Relaxed structures from a DFT study of a neutral Sb atom on Si's site in clean Si(001)-2×1, with its top layer of Ge

They can include metastable forms and reference structures, such as a clean host or a free molecule. Learned potentials proposed many of the starting structures, and made any amorphous part.

A slab (Ge16H32SbSi207, net moment 1 μB), relaxed in r2SCAN+rVV10 with the first 64 atoms held:
256
Lattice="15.3748 0 0 0 15.3748 0 0 0 32.5" pbc="T T F"
H 1.133 1.922 6
H 2.711 1.922 6
H 4.977 1.922 6
H 6.554 1.922 6
H 8.82 1.922 6
H 10.398 1.922 6
H 12.664 1.922 6
H 14.242 1.922 6
H 1.133 5.766 6
H 2.711 5.766 6
H 4.977 5.766 6
H 6.554 5.766 6
H 8.82 5.766 6
H 10.398 5.766 6
H 12.664 5.766 6
H 14.242 5.766 6
H 1.133 9.609 6
H 2.711 9.609 6
H 4.977 9.609 6
H 6.554 9.609 6
H 8.82 9.609 6
H 10.398 9.609 6
H 12.664 9.609 6
H 14.242 9.609 6
H 1.133 13.453 6
H 2.711 13.453 6
H 4.977 13.453 6
H 6.554 13.453 6
H 8.82 13.453 6
H 10.398 13.453 6
H 12.664 13.453 6
H 14.242 13.453 6
Si 0 1.922 6.968
Si 3.844 1.922 6.968
Si 7.687 1.922 6.968
Si 11.531 1.922 6.968
Si 0 5.766 6.968
Si 3.844 5.766 6.968
Si 7.687 5.766 6.968
Si 11.531 5.766 6.968
Si 0 9.609 6.968
Si 3.844 9.609 6.968
Si 7.687 9.609 6.968
Si 11.531 9.609 6.968
Si 0 13.453 6.968
Si 3.844 13.453 6.968
Si 7.687 13.453 6.968
Si 11.531 13.453 6.968
Si 0 0 8.327
Si 3.844 0 8.327
Si 7.687 0 8.327
Si 11.531 0 8.327
Si 0 3.844 8.327
Si 3.844 3.844 8.327
Si 7.687 3.844 8.327
Si 11.531 3.844 8.327
Si 0 7.687 8.327
Si 3.844 7.687 8.327
Si 7.687 7.687 8.327
Si 11.531 7.687 8.327
Si 0 11.531 8.327
Si 3.844 11.531 8.327
Si 7.687 11.531 8.327
Si 11.531 11.531 8.327
Si 1.922 0 9.682
Si 5.765 0 9.687
Si 9.609 0 9.682
Si 13.453 0 9.684
Si 1.922 3.843 9.682
Si 5.766 3.843 9.687
Si 9.609 3.843 9.682
Si 13.453 3.843 9.687
Si 1.922 7.687 9.682
Si 5.765 7.687 9.687
Si 9.609 7.687 9.682
Si 13.453 7.687 9.687
Si 1.922 11.532 9.682
Si 5.766 11.532 9.687
Si 9.609 11.532 9.682
Si 13.453 11.532 9.687
Si 1.922 1.921 11.038
Si 5.766 1.921 11.048
Si 9.609 1.921 11.038
Si 13.453 1.92 11.046
Si 1.921 5.765 11.038
Si 5.766 5.765 11.048
Si 9.61 5.765 11.038
Si 13.453 5.766 11.047
Si 1.921 9.61 11.038
Si 5.766 9.609 11.048
Si 9.61 9.61 11.038
Si 13.453 9.609 11.047
Si 1.922 13.454 11.038
Si 5.766 13.454 11.048
Si 9.609 13.453 11.039
Si 13.453 13.455 11.046
Si 0.004 1.918 12.4
Si 3.838 1.92 12.402
Si 7.693 1.92 12.402
Si 11.527 1.919 12.4
Si 0.005 5.764 12.402
Si 3.838 5.765 12.401
Si 7.693 5.764 12.401
Si 11.526 5.765 12.402
Si 0.005 9.61 12.402
Si 3.838 9.611 12.401
Si 7.694 9.61 12.401
Si 11.526 9.61 12.402
Si 0.004 13.456 12.4
Si 3.838 13.455 12.402
Si 7.693 13.454 12.402
Si 11.527 13.456 12.4
Si 0.012 0 13.764
Si 3.837 0 13.764
Si 7.699 0 13.764
Si 11.525 0 13.764
Si 0.002 3.839 13.757
Si 3.831 3.843 13.76
Si 7.695 3.842 13.76
Si 11.524 3.84 13.757
Si 0.01 7.687 13.761
Si 3.835 7.688 13.759
Si 7.702 7.687 13.759
Si 11.527 7.688 13.761
Si 0.002 11.535 13.757
Si 3.831 11.533 13.76
Si 7.695 11.532 13.76
Si 11.524 11.535 13.757
Si 1.926 0 15.144
Si 5.769 0 15.105
Si 9.612 0 15.144
Si 13.456 0 15.105
Si 1.913 3.834 15.132
Si 5.762 3.838 15.101
Si 9.611 3.834 15.132
Si 13.45 3.841 15.104
Si 1.924 7.687 15.138
Si 5.769 7.688 15.095
Si 9.614 7.687 15.139
Si 13.456 7.687 15.105
Si 1.913 11.541 15.132
Si 5.762 11.536 15.1
Si 9.611 11.541 15.132
Si 13.45 11.533 15.104
Si 5.766 5.766 16.445
Si 5.766 9.609 16.445
Si 1.921 1.921 16.513
Si 5.765 1.921 16.459
Si 9.61 1.921 16.513
Si 13.452 1.921 16.457
Si 1.906 5.755 16.493
Si 9.625 5.755 16.494
Si 13.454 5.764 16.455
Si 1.906 9.619 16.494
Si 9.625 9.619 16.494
Si 13.454 9.611 16.455
Si 1.921 13.454 16.512
Si 5.765 13.454 16.459
Si 9.61 13.453 16.512
Si 13.452 13.454 16.457
Si 3.873 1.92 17.846
Si 7.658 1.917 17.846
Si 11.559 1.923 17.845
Si 15.346 1.92 17.844
Si 3.861 5.729 17.814
Si 7.671 5.732 17.815
Si 11.563 5.76 17.845
Si 15.345 5.764 17.846
Si 3.861 9.646 17.814
Si 7.671 9.643 17.816
Si 11.563 9.614 17.845
Si 15.345 9.61 17.846
Si 3.872 13.456 17.846
Si 7.658 13.457 17.846
Si 11.559 13.452 17.844
Si 15.346 13.455 17.843
Si 3.721 7.688 19.091
Si 7.778 7.687 19.102
Si 3.869 0 19.21
Si 7.626 0 19.215
Si 11.555 0 19.201
Si 15.314 0 19.206
Si 3.897 3.837 19.217
Si 7.668 3.836 19.212
Si 11.594 3.842 19.209
Si 15.345 3.841 19.202
Si 11.578 7.687 19.196
Si 15.301 7.687 19.208
Si 3.898 11.539 19.217
Si 7.668 11.539 19.212
Si 11.594 11.533 19.209
Si 15.345 11.533 19.201
Si 1.9 0.001 20.48
Si 9.592 0 20.48
Si 1.932 3.838 20.48
Si 9.633 3.839 20.483
Si 1.869 7.688 20.504
Si 9.639 7.687 20.498
Si 1.932 11.537 20.479
Si 9.633 11.536 20.483
Si 13.427 0 20.645
Si 5.74 0 20.661
Si 5.791 3.803 20.655
Si 13.478 3.843 20.654
Sb 5.738 7.687 20.689
Si 13.43 7.687 20.657
Si 13.478 11.532 20.654
Si 5.791 11.572 20.655
Si 1.918 1.92 21.821
Si 9.61 1.919 21.822
Si 1.927 5.752 21.824
Si 9.611 5.756 21.822
Si 1.927 9.624 21.825
Si 9.611 9.618 21.822
Si 1.918 13.456 21.819
Si 9.61 13.456 21.821
Si 13.451 1.916 22.039
Si 13.453 5.764 22.045
Si 13.453 9.61 22.045
Si 13.452 13.457 22.039
Si 5.764 1.904 22.067
Si 5.764 13.471 22.068
Si 5.777 5.592 22.199
Si 5.777 9.782 22.199
Si 0.069 1.785 23.307
Si 7.774 1.79 23.323
Si 3.755 2.049 23.32
Si 11.459 2.044 23.307
Si 11.456 5.638 23.314
Si 0.079 5.886 23.31
Si 0.079 9.486 23.31
Si 11.456 9.737 23.314
Si 3.755 13.326 23.321
Si 11.459 13.331 23.308
Si 0.07 13.587 23.307
Si 7.774 13.584 23.323
Si 3.727 5.609 23.369
Si 7.811 5.872 23.364
Si 7.811 9.501 23.362
Si 3.727 9.765 23.368
Ge 2.897 0 24.125
Ge 10.601 0 24.126
Ge 0.909 3.83 24.133
Ge 10.614 7.688 24.14
Ge 0.91 11.542 24.133
Ge 8.659 3.816 24.163
Ge 2.92 7.687 24.159
Ge 8.66 11.558 24.162
Ge 8.231 -0.001 24.928
Ge 11.037 3.835 24.922
Ge 0.537 7.685 24.91
Ge 11.037 11.54 24.922
Ge 0.524 15.373 24.917
Ge 3.271 3.812 24.959
Ge 8.24 7.687 24.956
Ge 3.272 11.563 24.958

A slab (Ge16H32SbSi207, net moment 1 μB), relaxed in r2SCAN+rVV10 with the first 64 atoms held:
256
Lattice="15.3748 0 0 0 15.3748 0 0 0 32.5" pbc="T T F"
H 1.133 1.922 6
H 2.711 1.922 6
H 4.977 1.922 6
H 6.554 1.922 6
H 8.82 1.922 6
H 10.398 1.922 6
H 12.664 1.922 6
H 14.242 1.922 6
H 1.133 5.766 6
H 2.711 5.766 6
H 4.977 5.766 6
H 6.554 5.766 6
H 8.82 5.766 6
H 10.398 5.766 6
H 12.664 5.766 6
H 14.242 5.766 6
H 1.133 9.609 6
H 2.711 9.609 6
H 4.977 9.609 6
H 6.554 9.609 6
H 8.82 9.609 6
H 10.398 9.609 6
H 12.664 9.609 6
H 14.242 9.609 6
H 1.133 13.453 6
H 2.711 13.453 6
H 4.977 13.453 6
H 6.554 13.453 6
H 8.82 13.453 6
H 10.398 13.453 6
H 12.664 13.453 6
H 14.242 13.453 6
Si 0 1.922 6.968
Si 3.844 1.922 6.968
Si 7.687 1.922 6.968
Si 11.531 1.922 6.968
Si 0 5.766 6.968
Si 3.844 5.766 6.968
Si 7.687 5.766 6.968
Si 11.531 5.766 6.968
Si 0 9.609 6.968
Si 3.844 9.609 6.968
Si 7.687 9.609 6.968
Si 11.531 9.609 6.968
Si 0 13.453 6.968
Si 3.844 13.453 6.968
Si 7.687 13.453 6.968
Si 11.531 13.453 6.968
Si 0 0 8.327
Si 3.844 0 8.327
Si 7.687 0 8.327
Si 11.531 0 8.327
Si 0 3.844 8.327
Si 3.844 3.844 8.327
Si 7.687 3.844 8.327
Si 11.531 3.844 8.327
Si 0 7.687 8.327
Si 3.844 7.687 8.327
Si 7.687 7.687 8.327
Si 11.531 7.687 8.327
Si 0 11.531 8.327
Si 3.844 11.531 8.327
Si 7.687 11.531 8.327
Si 11.531 11.531 8.327
Si 1.922 0 9.679
Si 5.766 0 9.687
Si 9.609 0 9.681
Si 13.453 0 9.687
Si 1.922 3.843 9.681
Si 5.766 3.843 9.687
Si 9.609 3.843 9.682
Si 13.453 3.843 9.688
Si 1.922 7.687 9.681
Si 5.766 7.687 9.687
Si 9.609 7.687 9.682
Si 13.453 7.687 9.687
Si 1.922 11.532 9.681
Si 5.766 11.532 9.687
Si 9.609 11.532 9.682
Si 13.453 11.532 9.688
Si 1.922 1.92 11.035
Si 5.766 1.921 11.049
Si 9.609 1.921 11.038
Si 13.453 1.921 11.049
Si 1.922 5.766 11.036
Si 5.765 5.765 11.048
Si 9.609 5.766 11.038
Si 13.454 5.765 11.048
Si 1.922 9.609 11.037
Si 5.765 9.609 11.048
Si 9.609 9.609 11.038
Si 13.453 9.609 11.048
Si 1.922 13.455 11.035
Si 5.766 13.453 11.049
Si 9.609 13.454 11.038
Si 13.453 13.453 11.049
Si 0.008 1.918 12.4
Si 3.836 1.919 12.399
Si 7.694 1.92 12.403
Si 11.524 1.921 12.403
Si 0.007 5.765 12.401
Si 3.837 5.766 12.401
Si 7.693 5.765 12.402
Si 11.525 5.765 12.402
Si 0.007 9.609 12.401
Si 3.837 9.61 12.401
Si 7.693 9.61 12.402
Si 11.525 9.611 12.401
Si 0.008 13.456 12.4
Si 3.836 13.457 12.4
Si 7.694 13.454 12.403
Si 11.524 13.454 12.403
Si 0.007 0 13.764
Si 3.831 0 13.764
Si 7.694 0 13.765
Si 11.518 0 13.764
Si 0.017 3.84 13.756
Si 3.832 3.841 13.755
Si 7.7 3.843 13.761
Si 11.525 3.843 13.761
Si 0.009 7.687 13.761
Si 3.83 7.688 13.761
Si 7.692 7.687 13.76
Si 11.521 7.688 13.759
Si 0.017 11.534 13.756
Si 3.832 11.534 13.755
Si 7.7 11.531 13.761
Si 11.525 11.532 13.761
Si 1.919 0 15.144
Si 5.762 0 15.105
Si 9.606 0 15.145
Si 13.449 0 15.104
Si 1.926 3.842 15.141
Si 5.763 3.835 15.091
Si 9.613 3.841 15.142
Si 13.463 3.834 15.093
Si 1.919 7.687 15.143
Si 5.761 7.687 15.101
Si 9.606 7.687 15.136
Si 13.451 7.687 15.099
Si 1.925 11.533 15.141
Si 5.763 11.54 15.091
Si 9.613 11.533 15.142
Si 13.463 11.54 15.092
Si 5.752 5.754 16.438
Si 13.467 5.756 16.438
Si 5.751 9.621 16.439
Si 13.467 9.619 16.438
Si 1.923 1.922 16.511
Si 5.764 1.924 16.455
Si 9.61 1.922 16.514
Si 13.454 1.921 16.456
Si 1.922 5.764 16.509
Si 9.61 5.769 16.506
Si 1.922 9.611 16.509
Si 9.61 9.606 16.506
Si 1.923 13.453 16.511
Si 5.764 13.452 16.454
Si 9.61 13.452 16.514
Si 13.455 13.454 16.455
Si 3.873 1.921 17.844
Si 7.657 1.924 17.842
Si 11.561 1.92 17.844
Si 15.347 1.922 17.843
Si 7.645 5.734 17.82
Si 11.575 5.738 17.82
Si 3.871 5.762 17.844
Si 15.348 5.761 17.843
Si 3.871 9.613 17.843
Si 7.645 9.64 17.82
Si 11.574 9.637 17.82
Si 15.348 9.614 17.843
Si 3.873 13.454 17.844
Si 7.656 13.451 17.842
Si 11.562 13.455 17.844
Si 15.347 13.453 17.843
Si 7.509 7.687 19.108
Si 11.747 7.687 19.116
Si 3.909 0 19.204
Si 7.656 0 19.197
Si 11.594 0 19.208
Si 15.35 0 19.201
Si 3.871 3.842 19.205
Si 7.623 3.838 19.218
Si 11.564 3.839 19.211
Si 15.312 3.842 19.205
Si 3.895 7.688 19.2
Si 15.362 7.688 19.197
Si 3.871 11.533 19.204
Si 7.622 11.537 19.218
Si 11.565 11.536 19.211
Si 15.312 11.533 19.205
Si 1.945 0 20.469
Si 9.622 -0.001 20.464
Si 1.901 3.843 20.471
Si 9.594 3.797 20.479
Si 1.942 7.688 20.472
Sb 9.63 7.686 20.522
Si 1.901 11.534 20.471
Si 9.594 11.578 20.478
Si 5.791 0 20.651
Si 13.481 0 20.651
Si 5.738 3.838 20.661
Si 13.433 3.838 20.659
Si 5.751 7.687 20.674
Si 13.52 7.687 20.678
Si 5.738 11.536 20.66
Si 13.434 11.536 20.658
Si 1.925 1.921 21.811
Si 9.616 1.89 21.818
Si 1.92 5.766 21.809
Si 1.921 9.612 21.808
Si 1.925 13.455 21.812
Si 9.616 13.483 21.82
Si 5.771 1.915 22.049
Si 13.455 1.917 22.048
Si 9.603 5.575 21.98
Si 9.604 9.798 21.975
Si 5.771 13.458 22.049
Si 13.455 13.458 22.048
Si 5.762 5.757 22.057
Si 13.454 5.754 22.056
Si 5.762 9.618 22.057
Si 13.454 9.62 22.056
Si 3.769 1.791 23.309
Si 11.455 1.785 23.304
Si 0.081 2.048 23.308
Si 7.773 2.039 23.309
Si 0.082 5.631 23.313
Si 3.758 5.895 23.31
Si 3.758 9.481 23.31
Si 0.083 9.739 23.312
Si 0.08 13.323 23.309
Si 7.772 13.333 23.309
Si 3.769 13.584 23.309
Si 11.456 13.592 23.304
Si 7.725 5.639 23.381
Si 11.488 5.869 23.38
Si 11.486 9.508 23.379
Si 7.727 9.735 23.38
Ge 2.91 3.84 24.124
Ge 0.933 7.685 24.126
Ge 2.909 11.535 24.123
Ge 0.937 15.372 24.124
Ge 8.635 15.373 24.125
Ge 10.633 3.821 24.173
Ge 8.595 7.687 24.169
Ge 10.631 11.557 24.172
Ge 3.316 0 24.918
Ge 11.009 0.001 24.919
Ge 0.532 3.837 24.92
Ge 8.243 3.809 24.934
Ge 3.313 7.688 24.92
Ge 10.968 7.689 24.928
Ge 0.532 11.532 24.92
Ge 8.242 11.563 24.935

A slab (Ge16H32SbSi207, net moment 1 μB), relaxed in r2SCAN+rVV10 with the first 64 atoms held:
256
Lattice="15.3748 0 0 0 15.3748 0 0 0 32.5" pbc="T T F"
H 1.133 1.922 6
H 2.711 1.922 6
H 4.977 1.922 6
H 6.554 1.922 6
H 8.82 1.922 6
H 10.398 1.922 6
H 12.664 1.922 6
H 14.242 1.922 6
H 1.133 5.766 6
H 2.711 5.766 6
H 4.977 5.766 6
H 6.554 5.766 6
H 8.82 5.766 6
H 10.398 5.766 6
H 12.664 5.766 6
H 14.242 5.766 6
H 1.133 9.609 6
H 2.711 9.609 6
H 4.977 9.609 6
H 6.554 9.609 6
H 8.82 9.609 6
H 10.398 9.609 6
H 12.664 9.609 6
H 14.242 9.609 6
H 1.133 13.453 6
H 2.711 13.453 6
H 4.977 13.453 6
H 6.554 13.453 6
H 8.82 13.453 6
H 10.398 13.453 6
H 12.664 13.453 6
H 14.242 13.453 6
Si 0 1.922 6.968
Si 3.844 1.922 6.968
Si 7.687 1.922 6.968
Si 11.531 1.922 6.968
Si 0 5.766 6.968
Si 3.844 5.766 6.968
Si 7.687 5.766 6.968
Si 11.531 5.766 6.968
Si 0 9.609 6.968
Si 3.844 9.609 6.968
Si 7.687 9.609 6.968
Si 11.531 9.609 6.968
Si 0 13.453 6.968
Si 3.844 13.453 6.968
Si 7.687 13.453 6.968
Si 11.531 13.453 6.968
Si 0 0 8.327
Si 3.844 0 8.327
Si 7.687 0 8.327
Si 11.531 0 8.327
Si 0 3.844 8.327
Si 3.844 3.844 8.327
Si 7.687 3.844 8.327
Si 11.531 3.844 8.327
Si 0 7.687 8.327
Si 3.844 7.687 8.327
Si 7.687 7.687 8.327
Si 11.531 7.687 8.327
Si 0 11.531 8.327
Si 3.844 11.531 8.327
Si 7.687 11.531 8.327
Si 11.531 11.531 8.327
Si 1.922 0 9.679
Si 5.766 0 9.687
Si 9.609 0 9.681
Si 13.452 0 9.687
Si 1.922 3.843 9.681
Si 5.766 3.843 9.687
Si 9.609 3.843 9.682
Si 13.453 3.843 9.687
Si 1.922 7.687 9.681
Si 5.766 7.687 9.687
Si 9.609 7.687 9.682
Si 13.453 7.687 9.687
Si 1.922 11.532 9.681
Si 5.766 11.532 9.687
Si 9.609 11.532 9.682
Si 13.453 11.532 9.687
Si 1.922 1.92 11.035
Si 5.766 1.921 11.049
Si 9.609 1.921 11.038
Si 13.453 1.922 11.049
Si 1.922 5.766 11.037
Si 5.765 5.765 11.048
Si 9.609 5.766 11.038
Si 13.453 5.765 11.048
Si 1.922 9.609 11.036
Si 5.765 9.609 11.048
Si 9.609 9.609 11.038
Si 13.453 9.609 11.048
Si 1.922 13.455 11.035
Si 5.766 13.453 11.049
Si 9.609 13.454 11.038
Si 13.453 13.453 11.049
Si 0.008 1.918 12.4
Si 3.836 1.919 12.4
Si 7.695 1.92 12.403
Si 11.524 1.921 12.403
Si 0.007 5.765 12.401
Si 3.837 5.765 12.401
Si 7.693 5.764 12.401
Si 11.525 5.765 12.402
Si 0.007 9.609 12.401
Si 3.837 9.61 12.401
Si 7.693 9.61 12.401
Si 11.525 9.61 12.402
Si 0.008 13.456 12.399
Si 3.836 13.457 12.4
Si 7.694 13.454 12.403
Si 11.524 13.455 12.403
Si 0.013 0 13.764
Si 3.837 0 13.764
Si 7.7 0 13.764
Si 11.524 0 13.765
Si 0.012 3.84 13.755
Si 3.827 3.841 13.756
Si 7.694 3.843 13.761
Si 11.519 3.844 13.761
Si 0.014 7.687 13.761
Si 3.835 7.688 13.761
Si 7.698 7.687 13.759
Si 11.527 7.688 13.76
Si 0.012 11.534 13.755
Si 3.827 11.535 13.756
Si 7.694 11.531 13.761
Si 11.519 11.532 13.761
Si 1.925 0 15.144
Si 5.77 0 15.104
Si 9.613 0 15.145
Si 13.457 0 15.105
Si 1.919 3.842 15.141
Si 5.756 3.834 15.092
Si 9.606 3.841 15.142
Si 13.456 3.835 15.091
Si 1.925 7.687 15.143
Si 5.768 7.687 15.099
Si 9.613 7.687 15.136
Si 13.458 7.688 15.101
Si 1.918 11.533 15.141
Si 5.756 11.541 15.093
Si 9.605 11.534 15.142
Si 13.456 11.54 15.091
Si 5.752 5.756 16.438
Si 13.467 5.754 16.439
Si 5.752 9.619 16.438
Si 13.467 9.621 16.438
Si 1.922 1.922 16.511
Si 5.764 1.921 16.455
Si 9.609 1.922 16.514
Si 13.455 1.923 16.454
Si 1.922 5.764 16.509
Si 9.609 5.769 16.506
Si 1.922 9.611 16.509
Si 9.609 9.606 16.506
Si 1.921 13.453 16.511
Si 5.764 13.454 16.456
Si 9.609 13.452 16.514
Si 13.455 13.452 16.455
Si 3.872 1.922 17.843
Si 7.657 1.92 17.844
Si 11.563 1.924 17.842
Si 15.346 1.921 17.844
Si 7.645 5.738 17.82
Si 11.574 5.734 17.82
Si 3.871 5.761 17.843
Si 15.348 5.762 17.843
Si 3.871 9.614 17.843
Si 7.644 9.636 17.82
Si 11.574 9.641 17.82
Si 15.348 9.613 17.844
Si 3.872 13.453 17.843
Si 7.657 13.455 17.844
Si 11.562 13.451 17.842
Si 15.346 13.454 17.843
Si 7.472 7.687 19.116
Si 11.709 7.688 19.108
Si 3.869 0 19.201
Si 7.626 0 19.208
Si 11.563 0 19.197
Si 15.31 0 19.204
Si 3.907 3.842 19.205
Si 7.654 3.838 19.211
Si 11.597 3.838 19.218
Si 15.348 3.842 19.204
Si 3.857 7.688 19.197
Si 15.324 7.687 19.2
Si 3.907 11.533 19.205
Si 7.654 11.536 19.211
Si 11.596 11.537 19.218
Si 15.348 11.533 19.204
Si 1.899 0.001 20.47
Si 9.597 0 20.464
Si 1.943 3.843 20.471
Si 9.625 3.797 20.478
Si 1.902 7.688 20.473
Sb 9.589 7.688 20.522
Si 1.943 11.534 20.471
Si 9.625 11.577 20.478
Si 5.738 0 20.651
Si 13.428 0 20.651
Si 5.786 3.838 20.658
Si 13.481 3.839 20.661
Si 5.699 7.687 20.678
Si 13.468 7.688 20.674
Si 5.786 11.536 20.658
Si 13.481 11.537 20.661
Si 1.92 1.922 21.811
Si 9.603 1.891 21.82
Si 1.924 5.765 21.808
Si 1.924 9.612 21.809
Si 1.92 13.455 21.811
Si 9.603 13.484 21.819
Si 5.764 1.916 22.048
Si 13.448 1.916 22.049
Si 9.616 5.575 21.977
Si 9.616 9.799 21.979
Si 5.764 13.458 22.048
Si 13.448 13.459 22.049
Si 5.766 5.754 22.056
Si 13.457 5.757 22.057
Si 5.766 9.62 22.056
Si 13.458 9.618 22.057
Si 0.075 1.79 23.309
Si 7.764 1.783 23.304
Si 3.764 2.05 23.308
Si 11.447 2.041 23.31
Si 3.762 5.634 23.313
Si 0.087 5.893 23.309
Si 0.087 9.479 23.31
Si 3.762 9.741 23.312
Si 3.764 13.324 23.309
Si 11.446 13.334 23.309
Si 0.075 13.582 23.309
Si 7.764 13.59 23.304
Si 11.493 5.639 23.381
Si 7.732 5.867 23.38
Si 7.732 9.505 23.38
Si 11.494 9.736 23.381
Ge 2.907 0 24.123
Ge 10.583 0.001 24.122
Ge 0.934 3.838 24.124
Ge 2.911 7.687 24.125
Ge 0.935 11.534 24.125
Ge 8.586 3.818 24.175
Ge 10.624 7.688 24.168
Ge 8.587 11.554 24.174
Ge 3.313 3.84 24.919
Ge 10.977 3.811 24.935
Ge 0.532 7.686 24.92
Ge 8.251 7.686 24.928
Ge 3.313 11.534 24.92
Ge 10.976 11.565 24.935
Ge 0.528 15.373 24.917
Ge 8.21 15.373 24.919
